Relaxed structures from a DFT study of the L12 Al3Sc(111) / 8.1 H atoms per nm² / L12 Al3Sc(111) junction

They can include metastable forms and reference structures, such as a clean host or a free molecule. Learned potentials proposed many of the starting structures, and made any amorphous part.

One of the parted halves (Al54H2Sc18), relaxed in r2SCAN with the first 24 atoms held:
74
Lattice="10.0101 0 0 -5.005 8.669 0 0 0 35" pbc="T T F"
Al 1.668 0 6.5
Sc 6.673 0 6.5
Al -0.834 1.445 6.5
Al 4.171 1.445 6.5
Sc 1.668 2.89 6.5
Al 6.673 2.89 6.5
Al -0.834 4.335 6.5
Al 4.171 4.335 6.5
Sc -3.337 5.779 6.5
Al 1.668 5.779 6.5
Al -0.834 7.224 6.5
Al 4.171 7.224 6.5
Sc 3.337 0 8.859
Al 8.342 0 8.859
Al 0.834 1.445 8.859
Al 5.839 1.445 8.859
Sc -1.668 2.89 8.859
Al 3.337 2.89 8.859
Al 0.834 4.335 8.859
Al 5.839 4.335 8.859
Al -1.668 5.779 8.859
Sc 3.337 5.779 8.859
Al -4.171 7.224 8.859
Al 0.834 7.224 8.859
Al 5.003 0.001 11.231
Sc 10.009 0 11.237
Al 2.505 1.441 11.233
Al 7.51 1.449 11.229
Al -0.003 2.891 11.231
Sc 5.004 2.89 11.235
Al -2.5 4.33 11.231
Al 2.505 4.338 11.229
Sc -0.002 5.78 11.236
Al 5.002 5.779 11.23
Al -2.501 7.228 11.227
Al 2.506 7.221 11.232
Al 1.672 0.004 13.592
Al 4.172 1.448 13.593
Al -0.836 1.453 13.587
Sc 1.666 2.893 13.614
Al 6.676 2.892 13.588
Al -0.834 4.34 13.596
Al 4.169 4.341 13.585
Sc -3.333 5.785 13.609
Al 1.672 5.782 13.589
Al -0.836 7.233 13.59
Al 4.174 7.229 13.596
Sc 1.673 8.668 13.614
Sc 3.344 0.012 15.921
Sc -1.663 2.895 15.919
Al 5.84 4.337 15.943
Sc 3.337 5.786 15.918
Al 8.314 0.005 16.018
Al 0.841 1.435 15.977
Al 5.859 1.423 16.005
Al 3.309 2.897 16.002
Al 0.852 4.313 16.021
Al -1.699 5.787 16.018
Al -4.151 7.202 16.021
Al 0.821 7.225 15.978
Sc 5.018 2.918 18.273
Sc -0.006 5.773 18.32
Sc 4.995 8.666 18.319
Al 7.504 1.481 18.424
Al 0.079 2.864 18.406
Al 2.53 4.353 18.424
Al 7.462 4.381 18.412
Al 5.061 5.766 18.409
Al 2.436 7.282 18.402
Al 5.021 0.032 18.467
Al 2.516 1.48 18.464
Al -2.493 7.251 18.456
H -0.88 4.214 19.278
H 4.091 7.126 19.279

One of the parted halves (Al36H5Sc12), relaxed in r2SCAN with the first 24 atoms held:
53
Lattice="10.0101 0 0 -5.005 8.669 0 0 0 35" pbc="T T F"
Al 2.458 1.417 25.61
Al 7.463 1.417 25.61
Al -0.045 2.862 25.61
Sc 4.96 2.862 25.61
Al 2.458 4.307 25.61
Al 7.463 4.307 25.61
Sc -0.045 5.752 25.61
Al 4.96 5.752 25.61
Al -2.547 7.197 25.61
Al 2.458 7.197 25.61
Al -0.045 8.641 25.61
Sc 4.96 8.641 25.61
Al 4.126 1.417 27.969
Al 9.131 1.417 27.969
Sc 1.623 2.862 27.969
Al 6.629 2.862 27.969
Al -0.879 4.307 27.969
Al 4.126 4.307 27.969
Al 1.623 5.752 27.969
Sc 6.629 5.752 27.969
Al -0.879 7.197 27.969
Al 4.126 7.197 27.969
Al -3.382 8.641 27.969
Sc 1.623 8.641 27.969
H 4.827 0.02 19.885
H 2.61 1.318 19.878
H -0.143 2.862 19.87
H 2.612 4.406 19.875
H 4.827 5.703 19.885
Al 9.127 1.374 20.8
Sc 1.663 2.862 20.835
Al 6.685 2.863 20.777
Al -0.883 4.35 20.799
Al 1.632 5.794 20.825
Al -0.88 7.147 20.802
Al 4.125 7.246 20.802
Al -3.374 8.6 20.825
Al 4.201 1.472 20.865
Al 4.201 4.252 20.864
Sc 6.615 5.753 20.882
Sc 1.61 8.641 20.881
Al 0.782 1.397 23.172
Al 5.804 1.438 23.221
Al 3.274 2.862 23.245
Al 0.781 4.328 23.171
Al 5.804 4.287 23.221
Al 0.775 7.185 23.213
Al 5.779 7.209 23.213
Sc 8.309 2.862 23.273
Al -1.725 5.752 23.25
Sc 3.299 5.754 23.262
Sc -1.706 8.639 23.262
Al 3.28 8.642 23.25

One of the parted halves (Al45H3Sc15), relaxed in r2SCAN with the first 24 atoms held:
63
Lattice="10.0101 0 0 -5.005 8.669 0 0 0 35" pbc="T T F"
Al 1.668 0 6.5
Sc 6.673 0 6.5
Al -0.834 1.445 6.5
Al 4.171 1.445 6.5
Sc 1.668 2.89 6.5
Al 6.673 2.89 6.5
Al -0.834 4.335 6.5
Al 4.171 4.335 6.5
Sc -3.337 5.779 6.5
Al 1.668 5.779 6.5
Al -0.834 7.224 6.5
Al 4.171 7.224 6.5
Sc 3.337 0 8.859
Al 8.342 0 8.859
Al 0.834 1.445 8.859
Al 5.839 1.445 8.859
Sc -1.668 2.89 8.859
Al 3.337 2.89 8.859
Al 0.834 4.335 8.859
Al 5.839 4.335 8.859
Al -1.668 5.779 8.859
Sc 3.337 5.779 8.859
Al -4.171 7.224 8.859
Al 0.834 7.224 8.859
Al 5.008 0.004 11.219
Al 2.503 1.451 11.218
Al 7.512 1.454 11.225
Al 0.003 2.894 11.219
Al -2.502 4.341 11.217
Al 2.507 4.343 11.225
Al 5.008 5.784 11.219
Al -2.498 7.233 11.225
Al 2.503 7.23 11.218
Sc 0.002 0.005 11.26
Sc 5.008 2.895 11.26
Sc 0.002 5.784 11.26
Sc 6.68 0.013 13.553
Al 4.159 1.427 13.586
Sc 1.675 2.902 13.553
Al -0.845 4.317 13.586
Sc -3.33 5.792 13.552
Al 4.16 7.207 13.586
Al 1.644 0.01 13.653
Al -0.814 1.429 13.656
Al 6.65 2.9 13.654
Al 4.191 4.319 13.656
Al 1.645 5.789 13.653
Al -0.814 7.208 13.656
Sc 3.337 0.005 15.96
Al 0.858 1.488 16.045
Al 5.801 1.497 16.037
Sc -1.668 2.895 15.961
Al 3.397 2.883 16.039
Al 0.796 4.387 16.037
Al 5.864 4.379 16.046
Al -1.609 5.772 16.038
Sc 3.337 5.785 15.961
Al 0.858 7.268 16.045
Al 5.801 7.276 16.036
Al 3.397 8.663 16.038
H 7.456 1.349 16.933
H 2.45 4.239 16.933
H -2.554 7.129 16.933

One of the parted halves (Al45H4Sc15), relaxed in r2SCAN with the first 24 atoms held:
64
Lattice="10.0101 0 0 -5.005 8.669 0 0 0 35" pbc="T T F"
Al 2.458 1.417 25.61
Al 7.463 1.417 25.61
Al -0.045 2.862 25.61
Sc 4.96 2.862 25.61
Al 2.458 4.307 25.61
Al 7.463 4.307 25.61
Sc -0.045 5.752 25.61
Al 4.96 5.752 25.61
Al -2.547 7.197 25.61
Al 2.458 7.197 25.61
Al -0.045 8.641 25.61
Sc 4.96 8.641 25.61
Al 4.126 1.417 27.969
Al 9.131 1.417 27.969
Sc 1.623 2.862 27.969
Al 6.629 2.862 27.969
Al -0.879 4.307 27.969
Al 4.126 4.307 27.969
Al 1.623 5.752 27.969
Sc 6.629 5.752 27.969
Al -0.879 7.197 27.969
Al 4.126 7.197 27.969
Al -3.382 8.641 27.969
Sc 1.623 8.641 27.969
H 3.191 2.869 17.523
H -1.848 5.833 17.536
H -4.074 7.083 17.529
H 3.191 8.615 17.518
Al 2.481 1.396 18.443
Al 7.488 1.48 18.427
Al -0.007 2.872 18.414
Al 2.47 4.374 18.428
Al 2.454 7.157 18.447
Al 0.018 8.66 18.422
Sc 4.964 2.876 18.512
Al 7.477 4.267 18.457
Al 4.982 5.715 18.48
Sc -0.053 5.766 18.513
Al -2.463 7.301 18.48
Sc 4.985 8.622 18.48
Al 4.121 1.391 20.811
Al 9.131 1.432 20.804
Al -0.885 4.284 20.812
Al 4.12 4.313 20.842
Al -0.86 7.213 20.848
Al 4.121 7.172 20.801
Sc 1.632 2.867 20.914
Al 6.612 2.865 20.874
Al 1.61 5.753 20.876
Sc 6.644 5.756 20.914
Al -3.403 8.647 20.871
Sc 1.639 8.645 20.92
Al 3.298 2.863 23.246
Sc 8.302 2.862 23.206
Al -1.705 5.752 23.249
Sc 3.299 5.755 23.207
Al 5.798 7.196 23.248
Sc -1.711 8.641 23.205
Al 3.298 8.642 23.246
Al 0.795 1.423 23.25
Al 5.798 1.418 23.25
Al 0.794 4.306 23.251
Al 5.8 4.31 23.253
Al 0.794 7.199 23.251

One of the parted halves (Al45H4Sc15), relaxed in r2SCAN with the first 24 atoms held:
64
Lattice="10.0101 0 0 -5.005 8.669 0 0 0 35" pbc="T T F"
Al 1.668 0 6.5
Sc 6.673 0 6.5
Al -0.834 1.445 6.5
Al 4.171 1.445 6.5
Sc 1.668 2.89 6.5
Al 6.673 2.89 6.5
Al -0.834 4.335 6.5
Al 4.171 4.335 6.5
Sc -3.337 5.779 6.5
Al 1.668 5.779 6.5
Al -0.834 7.224 6.5
Al 4.171 7.224 6.5
Sc 3.337 0 8.859
Al 8.342 0 8.859
Al 0.834 1.445 8.859
Al 5.839 1.445 8.859
Sc -1.668 2.89 8.859
Al 3.337 2.89 8.859
Al 0.834 4.335 8.859
Al 5.839 4.335 8.859
Al -1.668 5.779 8.859
Sc 3.337 5.779 8.859
Al -4.171 7.224 8.859
Al 0.834 7.224 8.859
Al 5.007 0.002 11.225
Al 2.501 1.448 11.216
Al 7.509 1.446 11.219
Al 0.002 2.89 11.217
Al -2.501 4.334 11.221
Al 2.505 4.337 11.222
Al 5.006 5.78 11.216
Al -2.502 7.226 11.218
Al 2.504 7.225 11.219
Sc 0.004 0 11.269
Sc 5.005 2.89 11.263
Sc -0.002 5.782 11.261
Sc 6.683 0.007 13.559
Al 4.18 1.438 13.631
Sc 1.671 2.886 13.551
Al 6.663 2.903 13.626
Al -0.832 4.326 13.592
Al 4.172 4.318 13.626
Sc -3.335 5.787 13.555
Al 1.658 5.77 13.623
Al -0.815 7.225 13.631
Al 4.161 7.224 13.627
Al 1.665 0.001 13.665
Al -0.823 1.434 13.658
Al 5.858 1.494 16.049
Sc -1.677 2.932 15.956
Al 3.381 2.853 16.025
Al 0.815 4.344 16.031
Al 5.811 4.34 16.002
Al -1.581 5.772 15.962
Sc 3.332 5.755 15.957
Al 0.888 7.196 16.017
Al 5.79 7.248 16.027
Sc -1.641 8.64 15.991
Al 8.353 0.013 16.077
Al 0.831 1.449 16.063
H 2.468 4.21 16.948
H -2.519 4.508 16.938
H -2.486 7.041 16.948
H 0.138 8.634 16.97

One of the parted halves (Al45H3Sc15), relaxed in r2SCAN with the first 24 atoms held:
63
Lattice="10.0101 0 0 -5.005 8.669 0 0 0 35" pbc="T T F"
Al 2.458 1.417 25.61
Al 7.463 1.417 25.61
Al -0.045 2.862 25.61
Sc 4.96 2.862 25.61
Al 2.458 4.307 25.61
Al 7.463 4.307 25.61
Sc -0.045 5.752 25.61
Al 4.96 5.752 25.61
Al -2.547 7.197 25.61
Al 2.458 7.197 25.61
Al -0.045 8.641 25.61
Sc 4.96 8.641 25.61
Al 4.126 1.417 27.969
Al 9.131 1.417 27.969
Sc 1.623 2.862 27.969
Al 6.629 2.862 27.969
Al -0.879 4.307 27.969
Al 4.126 4.307 27.969
Al 1.623 5.752 27.969
Sc 6.629 5.752 27.969
Al -0.879 7.197 27.969
Al 4.126 7.197 27.969
Al -3.382 8.641 27.969
Sc 1.623 8.641 27.969
H 5.846 1.303 17.534
H 0.831 4.188 17.525
H -1.85 5.737 17.513
Al 2.44 1.441 18.415
Al 7.517 1.452 18.422
Al -0.066 2.825 18.441
Al 2.524 4.36 18.425
Al 4.959 5.776 18.395
Al 2.471 7.216 18.414
Al -2.561 7.276 18.415
Al -0.096 8.627 18.444
Sc 4.976 2.853 18.51
Al 7.431 4.284 18.451
Sc -0.061 5.745 18.477
Sc 4.96 8.66 18.558
Al 4.109 1.395 20.814
Al 6.638 2.856 20.846
Al -0.896 4.283 20.798
Al 4.14 4.307 20.849
Al 1.63 5.756 20.807
Al -0.885 7.187 20.839
Al 4.108 7.173 20.826
Al 9.134 1.417 20.887
Sc 1.626 2.871 20.919
Sc 6.622 5.763 20.91
Sc 1.624 8.644 20.915
Al -3.37 8.659 20.859
Al 5.793 1.422 23.245
Sc 8.297 2.869 23.212
Al 0.788 4.311 23.245
Al 5.794 4.31 23.249
Al -1.713 5.755 23.243
Sc 3.288 5.75 23.206
Al 5.792 7.201 23.249
Sc -1.709 8.642 23.208
Al 0.789 1.419 23.252
Al 3.294 2.863 23.25
Al 0.792 7.202 23.251
Al 3.293 8.643 23.251

One of the parted halves (Al45H2Sc15), relaxed in r2SCAN with the first 24 atoms held:
62
Lattice="10.0101 0 0 -5.005 8.669 0 0 0 35" pbc="T T F"
Al 1.668 0 6.5
Sc 6.673 0 6.5
Al -0.834 1.445 6.5
Al 4.171 1.445 6.5
Sc 1.668 2.89 6.5
Al 6.673 2.89 6.5
Al -0.834 4.335 6.5
Al 4.171 4.335 6.5
Sc -3.337 5.779 6.5
Al 1.668 5.779 6.5
Al -0.834 7.224 6.5
Al 4.171 7.224 6.5
Sc 3.337 0 8.859
Al 8.342 0 8.859
Al 0.834 1.445 8.859
Al 5.839 1.445 8.859
Sc -1.668 2.89 8.859
Al 3.337 2.89 8.859
Al 0.834 4.335 8.859
Al 5.839 4.335 8.859
Al -1.668 5.779 8.859
Sc 3.337 5.779 8.859
Al -4.171 7.224 8.859
Al 0.834 7.224 8.859
Al 5.006 0.003 11.224
Al 2.502 1.449 11.219
Al 7.51 1.451 11.223
Al 0 2.892 11.22
Al -2.502 4.337 11.219
Al 2.506 4.342 11.227
Al 5.006 5.781 11.22
Al -2.498 7.232 11.227
Al 2.503 7.227 11.222
Sc 5.002 2.893 11.257
Sc 0.002 5.784 11.253
Sc -5.002 8.668 11.257
Sc 6.68 0.013 13.556
Al -0.816 1.426 13.639
Al 4.176 1.433 13.614
Sc 1.675 2.895 13.556
Al 6.648 2.898 13.636
Al -0.835 4.335 13.579
Sc -3.336 5.788 13.555
Al 4.155 7.223 13.613
Al 1.644 0.007 13.652
Al 4.188 4.316 13.655
Al 1.641 5.787 13.653
Al -0.816 7.204 13.656
Sc -1.655 2.92 15.913
Al 0.83 1.478 16.05
Al 3.414 2.868 16.038
Al 0.791 4.382 16.041
Al 5.865 4.352 16.049
Al -1.612 5.77 16.045
Sc 3.332 5.773 15.962
Al 5.776 7.285 16.034
Sc -1.678 8.667 15.963
Al 8.361 0.035 16.098
Al 5.853 1.485 16.093
Al 0.845 7.247 16.079
H 2.458 4.22 16.924
H -2.581 7.13 16.924

One of the parted halves (Al45H5Sc15), relaxed in r2SCAN with the first 24 atoms held:
65
Lattice="10.0101 0 0 -5.005 8.669 0 0 0 35" pbc="T T F"
Al 2.458 1.417 25.61
Al 7.463 1.417 25.61
Al -0.045 2.862 25.61
Sc 4.96 2.862 25.61
Al 2.458 4.307 25.61
Al 7.463 4.307 25.61
Sc -0.045 5.752 25.61
Al 4.96 5.752 25.61
Al -2.547 7.197 25.61
Al 2.458 7.197 25.61
Al -0.045 8.641 25.61
Sc 4.96 8.641 25.61
Al 4.126 1.417 27.969
Al 9.131 1.417 27.969
Sc 1.623 2.862 27.969
Al 6.629 2.862 27.969
Al -0.879 4.307 27.969
Al 4.126 4.307 27.969
Al 1.623 5.752 27.969
Sc 6.629 5.752 27.969
Al -0.879 7.197 27.969
Al 4.126 7.197 27.969
Al -3.382 8.641 27.969
Sc 1.623 8.641 27.969
H 3.153 2.941 17.523
H 0.909 4.201 17.518
H -1.85 5.813 17.519
H -4.081 7.096 17.521
H 3.187 8.625 17.505
Al 5.006 0 18.415
Al 7.469 1.487 18.425
Al 2.461 1.413 18.465
Al -0.038 2.832 18.477
Sc 4.945 2.89 18.514
Al 7.443 4.286 18.468
Al 2.519 4.41 18.477
Sc -0.037 5.745 18.477
Al 4.992 5.731 18.481
Al 2.447 7.191 18.455
Al -2.469 7.3 18.475
Sc 4.975 8.633 18.483
Al 4.117 1.396 20.809
Al 9.128 1.414 20.835
Al -0.886 4.288 20.802
Al -0.856 7.201 20.839
Al 4.119 7.174 20.803
Sc 1.631 2.871 20.912
Al 6.617 2.867 20.868
Al 4.14 4.306 20.873
Al 1.606 5.759 20.866
Sc 6.643 5.762 20.916
Al -3.402 8.65 20.865
Sc 1.632 8.651 20.918
Sc 8.303 2.866 23.204
Sc 3.295 5.755 23.205
Al 5.796 7.198 23.249
Sc -1.711 8.641 23.201
Al 3.295 8.644 23.248
Al 0.795 1.424 23.252
Al 5.797 1.419 23.251
Al 3.295 2.864 23.251
Al 0.793 4.308 23.25
Al 5.799 4.31 23.252
Al -1.709 5.753 23.25
Al 0.793 7.201 23.25
